Relaxed structures from a DFT study of RuO adsorbed on Ru(10-15)

They can include metastable forms and reference structures, such as a clean host or a free molecule. Learned potentials proposed many of the starting structures, and made any amorphous part.

A slab (ORu81), relaxed in rev-vdW-DF2 with the first 40 atoms held:
82
Lattice="12.5651 0 0 -1.1695 10.7792 0 0 0 22.5" pbc="T T F"
Ru 6.883 0.747 6
Ru 6.591 3.442 6
Ru 6.299 6.136 6
Ru 6.006 8.831 6
Ru 0.308 0.034 6.134
Ru 0.016 2.728 6.134
Ru -0.276 5.423 6.134
Ru -0.569 8.118 6.134
Ru 4.544 1.856 6.804
Ru 4.252 4.551 6.804
Ru 3.96 7.246 6.804
Ru 3.667 9.941 6.804
Ru 10.535 1.143 6.937
Ru 10.242 3.838 6.937
Ru 9.95 6.533 6.937
Ru 9.657 9.227 6.937
Ru 2.498 0.271 7.607
Ru 2.205 2.966 7.607
Ru 1.913 5.661 7.607
Ru 1.621 8.355 7.607
Ru 8.196 2.252 7.741
Ru 7.903 4.947 7.741
Ru 7.611 7.642 7.741
Ru 7.318 10.337 7.741
Ru 0.159 1.381 8.411
Ru -0.134 4.075 8.411
Ru -0.426 6.77 8.411
Ru -0.718 9.465 8.411
Ru 6.149 0.667 8.544
Ru 5.857 3.362 8.544
Ru 5.564 6.057 8.544
Ru 5.272 8.752 8.544
Ru 10.385 2.49 9.214
Ru 10.092 5.185 9.214
Ru 9.8 7.88 9.214
Ru 9.508 10.574 9.214
Ru 3.81 1.777 9.348
Ru 3.518 4.471 9.348
Ru 3.225 7.166 9.348
Ru 2.933 9.861 9.348
Ru 8.347 0.903 10.018
Ru 8.057 3.605 10.007
Ru 7.763 6.294 10.011
Ru 7.477 8.991 10.011
Ru 1.756 0.191 10.126
Ru 1.467 2.888 10.106
Ru 1.183 5.58 10.113
Ru 0.885 8.271 10.105
Ru 5.989 2.02 10.821
Ru 5.711 4.706 10.794
Ru 5.419 7.41 10.794
Ru 5.112 10.092 10.82
Ru 11.974 1.291 10.934
Ru 11.679 3.997 10.93
Ru 11.384 6.689 10.932
Ru 11.098 9.389 10.934
Ru 3.989 0.433 11.544
Ru 3.63 3.127 11.645
Ru 3.341 5.815 11.648
Ru 3.046 8.505 11.645
Ru 9.61 2.41 11.75
Ru 9.341 5.105 11.738
Ru 9.042 7.792 11.741
Ru 8.734 10.491 11.768
Ru 1.279 4.235 12.329
Ru 0.993 6.915 12.328
Ru 1.534 1.63 12.419
Ru 0.683 9.516 12.416
Ru 7.609 0.824 12.465
Ru 7.263 3.514 12.478
Ru 6.956 6.21 12.473
Ru 6.682 8.907 12.478
Ru 11.876 2.66 13.074
Ru 11.596 5.349 13.077
Ru 11.303 8.037 13.079
Ru 10.995 10.733 13.099
Ru 5.027 4.62 13.222
Ru 4.73 7.347 13.221
Ru 5.258 2.014 13.303
Ru 4.398 9.942 13.305
Ru 3.011 0.326 13.867
O 4.861 0.529 14.575

A slab (ORu81), relaxed in rev-vdW-DF2 with the first 40 atoms held:
82
Lattice="12.5651 0 0 -1.1695 10.7792 0 0 0 22.5" pbc="T T F"
Ru 6.883 0.747 6
Ru 6.591 3.442 6
Ru 6.299 6.136 6
Ru 6.006 8.831 6
Ru 0.308 0.034 6.134
Ru 0.016 2.728 6.134
Ru -0.276 5.423 6.134
Ru -0.569 8.118 6.134
Ru 4.544 1.856 6.804
Ru 4.252 4.551 6.804
Ru 3.96 7.246 6.804
Ru 3.667 9.941 6.804
Ru 10.535 1.143 6.937
Ru 10.242 3.838 6.937
Ru 9.95 6.533 6.937
Ru 9.657 9.227 6.937
Ru 2.498 0.271 7.607
Ru 2.205 2.966 7.607
Ru 1.913 5.661 7.607
Ru 1.621 8.355 7.607
Ru 8.196 2.252 7.741
Ru 7.903 4.947 7.741
Ru 7.611 7.642 7.741
Ru 7.318 10.337 7.741
Ru 0.159 1.381 8.411
Ru -0.134 4.075 8.411
Ru -0.426 6.77 8.411
Ru -0.718 9.465 8.411
Ru 6.149 0.667 8.544
Ru 5.857 3.362 8.544
Ru 5.564 6.057 8.544
Ru 5.272 8.752 8.544
Ru 10.385 2.49 9.214
Ru 10.092 5.185 9.214
Ru 9.8 7.88 9.214
Ru 9.508 10.574 9.214
Ru 3.81 1.777 9.348
Ru 3.518 4.471 9.348
Ru 3.225 7.166 9.348
Ru 2.933 9.861 9.348
Ru 8.348 0.906 10.009
Ru 8.046 3.591 10.007
Ru 7.747 6.295 10.019
Ru 7.46 8.998 10.008
Ru 1.769 0.192 10.117
Ru 1.479 2.886 10.118
Ru 1.178 5.579 10.127
Ru 0.885 8.277 10.126
Ru 5.996 2.01 10.802
Ru 5.718 4.713 10.796
Ru 5.421 7.402 10.797
Ru 5.121 10.106 10.8
Ru 11.961 1.298 10.949
Ru 11.68 3.988 10.938
Ru 11.407 6.691 10.93
Ru 11.094 9.389 10.938
Ru 3.921 0.425 11.646
Ru 3.632 3.117 11.646
Ru 3.337 5.817 11.648
Ru 9.626 2.414 11.729
Ru 9.35 5.031 11.726
Ru 9.042 7.872 11.726
Ru 3.044 8.51 11.652
Ru 8.75 10.486 11.73
Ru 1.564 1.533 12.327
Ru 1.296 4.215 12.33
Ru 1.036 6.928 12.319
Ru 0.709 9.632 12.329
Ru 7.548 0.82 12.474
Ru 7.247 3.505 12.483
Ru 6.662 8.913 12.48
Ru 6.939 6.206 12.566
Ru 11.909 2.663 13.094
Ru 11.517 5.394 13.146
Ru 11.233 7.981 13.147
Ru 11.034 10.732 13.094
Ru 5.308 1.934 13.235
Ru 5.021 4.634 13.235
Ru 4.727 7.333 13.239
Ru 4.431 10.028 13.233
Ru 9.286 6.46 13.75
O 11.032 6.65 14.712

A slab (ORu81), relaxed in rev-vdW-DF2 with the first 40 atoms held:
82
Lattice="12.5651 0 0 -1.1695 10.7792 0 0 0 22.5" pbc="T T F"
Ru 6.883 0.747 6
Ru 6.591 3.442 6
Ru 6.299 6.136 6
Ru 6.006 8.831 6
Ru 0.308 0.034 6.134
Ru 0.016 2.728 6.134
Ru -0.276 5.423 6.134
Ru -0.569 8.118 6.134
Ru 4.544 1.856 6.804
Ru 4.252 4.551 6.804
Ru 3.96 7.246 6.804
Ru 3.667 9.941 6.804
Ru 10.535 1.143 6.937
Ru 10.242 3.838 6.937
Ru 9.95 6.533 6.937
Ru 9.657 9.227 6.937
Ru 2.498 0.271 7.607
Ru 2.205 2.966 7.607
Ru 1.913 5.661 7.607
Ru 1.621 8.355 7.607
Ru 8.196 2.252 7.741
Ru 7.903 4.947 7.741
Ru 7.611 7.642 7.741
Ru 7.318 10.337 7.741
Ru 0.159 1.381 8.411
Ru -0.134 4.075 8.411
Ru -0.426 6.77 8.411
Ru -0.718 9.465 8.411
Ru 6.149 0.667 8.544
Ru 5.857 3.362 8.544
Ru 5.564 6.057 8.544
Ru 5.272 8.752 8.544
Ru 10.385 2.49 9.214
Ru 10.092 5.185 9.214
Ru 9.8 7.88 9.214
Ru 9.508 10.574 9.214
Ru 3.81 1.777 9.348
Ru 3.518 4.471 9.348
Ru 3.225 7.166 9.348
Ru 2.933 9.861 9.348
Ru 8.34 0.897 10.003
Ru 8.04 3.603 10.013
Ru 7.752 6.302 10.011
Ru 7.473 8.993 10.009
Ru 1.77 0.193 10.115
Ru 1.47 2.889 10.123
Ru 1.182 5.579 10.122
Ru 0.895 8.279 10.114
Ru 6.001 2.02 10.792
Ru 5.715 4.705 10.797
Ru 5.412 7.41 10.803
Ru 5.12 10.095 10.804
Ru 11.698 3.983 10.943
Ru 11.39 6.693 10.945
Ru 11.089 9.379 10.942
Ru 11.977 1.31 10.954
Ru 3.935 0.422 11.642
Ru 3.632 3.12 11.646
Ru 3.343 5.816 11.647
Ru 3.053 8.51 11.647
Ru 9.642 2.336 11.713
Ru 9.329 5.185 11.738
Ru 9.043 7.795 11.736
Ru 8.753 10.509 11.73
Ru 1.587 1.531 12.337
Ru 1.284 4.226 12.343
Ru 1.015 6.941 12.327
Ru 0.696 9.623 12.323
Ru 7.54 0.81 12.477
Ru 6.964 6.215 12.481
Ru 6.678 8.906 12.471
Ru 7.239 3.522 12.577
Ru 11.542 5.368 13.095
Ru 11.331 8.047 13.09
Ru 11.035 10.71 13.1
Ru 5.313 1.936 13.234
Ru 11.923 2.669 13.17
Ru 5.019 4.636 13.237
Ru 4.731 7.335 13.237
Ru 4.438 10.019 13.238
Ru 9.485 3.749 13.758
O 10.874 2.918 14.748

A slab (ORu81), relaxed in rev-vdW-DF2 with the first 40 atoms held:
82
Lattice="12.5651 0 0 -1.1695 10.7792 0 0 0 22.5" pbc="T T F"
Ru 6.883 0.747 6
Ru 6.591 3.442 6
Ru 6.299 6.136 6
Ru 6.006 8.831 6
Ru 0.308 0.034 6.134
Ru 0.016 2.728 6.134
Ru -0.276 5.423 6.134
Ru -0.569 8.118 6.134
Ru 4.544 1.856 6.804
Ru 4.252 4.551 6.804
Ru 3.96 7.246 6.804
Ru 3.667 9.941 6.804
Ru 10.535 1.143 6.937
Ru 10.242 3.838 6.937
Ru 9.95 6.533 6.937
Ru 9.657 9.227 6.937
Ru 2.498 0.271 7.607
Ru 2.205 2.966 7.607
Ru 1.913 5.661 7.607
Ru 1.621 8.355 7.607
Ru 8.196 2.252 7.741
Ru 7.903 4.947 7.741
Ru 7.611 7.642 7.741
Ru 7.318 10.337 7.741
Ru 0.159 1.381 8.411
Ru -0.134 4.075 8.411
Ru -0.426 6.77 8.411
Ru -0.718 9.465 8.411
Ru 6.149 0.667 8.544
Ru 5.857 3.362 8.544
Ru 5.564 6.057 8.544
Ru 5.272 8.752 8.544
Ru 10.385 2.49 9.214
Ru 10.092 5.185 9.214
Ru 9.8 7.88 9.214
Ru 9.508 10.574 9.214
Ru 3.81 1.777 9.348
Ru 3.518 4.471 9.348
Ru 3.225 7.166 9.348
Ru 2.933 9.861 9.348
Ru 8.336 0.9 10.003
Ru 8.053 3.601 10.016
Ru 7.75 6.299 10.003
Ru 7.468 8.99 10.008
Ru 1.77 0.189 10.112
Ru 1.473 2.887 10.122
Ru 1.182 5.581 10.122
Ru 0.891 8.278 10.112
Ru 6.003 2.017 10.799
Ru 5.71 4.71 10.798
Ru 5.414 7.409 10.802
Ru 5.122 10.096 10.802
Ru 11.972 1.303 10.94
Ru 11.682 3.994 10.935
Ru 11.389 6.683 10.94
Ru 11.087 9.383 10.944
Ru 3.927 0.427 11.647
Ru 3.629 3.123 11.647
Ru 3.048 8.509 11.643
Ru 3.342 5.813 11.651
Ru 9.04 7.801 11.735
Ru 8.749 10.489 11.734
Ru 9.64 2.353 11.762
Ru 9.335 5.159 11.762
Ru 1.608 1.511 12.322
Ru 1.277 4.228 12.329
Ru 1.018 6.95 12.323
Ru 0.69 9.618 12.324
Ru 7.539 0.807 12.478
Ru 7.257 3.515 12.513
Ru 6.954 6.221 12.476
Ru 6.674 8.906 12.472
Ru 11.84 2.675 13.102
Ru 11.552 5.316 13.103
Ru 11.318 8.035 13.088
Ru 11.025 10.748 13.089
Ru 5.314 1.943 13.232
Ru 5.021 4.634 13.231
Ru 4.726 7.33 13.235
Ru 4.433 10.024 13.235
Ru 9.614 3.768 13.881
O 9.097 3.712 15.49

A slab (ORu81), relaxed in rev-vdW-DF2 with the first 40 atoms held:
82
Lattice="12.5651 0 0 -1.1695 10.7792 0 0 0 22.5" pbc="T T F"
Ru 6.883 0.747 6
Ru 6.591 3.442 6
Ru 6.299 6.136 6
Ru 6.006 8.831 6
Ru 0.308 0.034 6.134
Ru 0.016 2.728 6.134
Ru -0.276 5.423 6.134
Ru -0.569 8.118 6.134
Ru 4.544 1.856 6.804
Ru 4.252 4.551 6.804
Ru 3.96 7.246 6.804
Ru 3.667 9.941 6.804
Ru 10.535 1.143 6.937
Ru 10.242 3.838 6.937
Ru 9.95 6.533 6.937
Ru 9.657 9.227 6.937
Ru 2.498 0.271 7.607
Ru 2.205 2.966 7.607
Ru 1.913 5.661 7.607
Ru 1.621 8.355 7.607
Ru 8.196 2.252 7.741
Ru 7.903 4.947 7.741
Ru 7.611 7.642 7.741
Ru 7.318 10.337 7.741
Ru 0.159 1.381 8.411
Ru -0.134 4.075 8.411
Ru -0.426 6.77 8.411
Ru -0.718 9.465 8.411
Ru 6.149 0.667 8.544
Ru 5.857 3.362 8.544
Ru 5.564 6.057 8.544
Ru 5.272 8.752 8.544
Ru 10.385 2.49 9.214
Ru 10.092 5.185 9.214
Ru 9.8 7.88 9.214
Ru 9.508 10.574 9.214
Ru 3.81 1.777 9.348
Ru 3.518 4.471 9.348
Ru 3.225 7.166 9.348
Ru 2.933 9.861 9.348
Ru 8.337 0.908 10.002
Ru 8.056 3.6 10.007
Ru 7.752 6.292 10.002
Ru 7.455 8.989 10.026
Ru 1.767 0.192 10.123
Ru 1.477 2.891 10.11
Ru 1.187 5.576 10.111
Ru 0.887 8.275 10.124
Ru 5.998 2.021 10.797
Ru 5.707 4.705 10.797
Ru 5.421 7.417 10.815
Ru 5.13 10.088 10.815
Ru 11.978 1.298 10.937
Ru 11.672 3.993 10.943
Ru 11.392 6.691 10.937
Ru 11.106 9.385 10.938
Ru 3.924 0.423 11.649
Ru 3.624 3.117 11.641
Ru 3.336 5.818 11.648
Ru 3.037 8.512 11.641
Ru 9.627 2.398 11.738
Ru 9.332 5.112 11.737
Ru 9.088 7.716 11.742
Ru 8.779 10.582 11.743
Ru 1.603 1.563 12.325
Ru 1.281 4.229 12.322
Ru 1.022 6.896 12.328
Ru 0.696 9.619 12.337
Ru 7.524 0.852 12.473
Ru 7.263 3.517 12.47
Ru 6.944 6.173 12.474
Ru 6.615 8.898 12.613
Ru 11.902 2.647 13.093
Ru 11.604 5.355 13.093
Ru 11.263 8.068 13.113
Ru 10.975 10.707 13.113
Ru 5.303 1.944 13.227
Ru 5.009 4.629 13.226
Ru 4.677 7.294 13.248
Ru 4.378 10.05 13.246
Ru 8.974 9.151 13.736
O 7.326 8.967 14.528
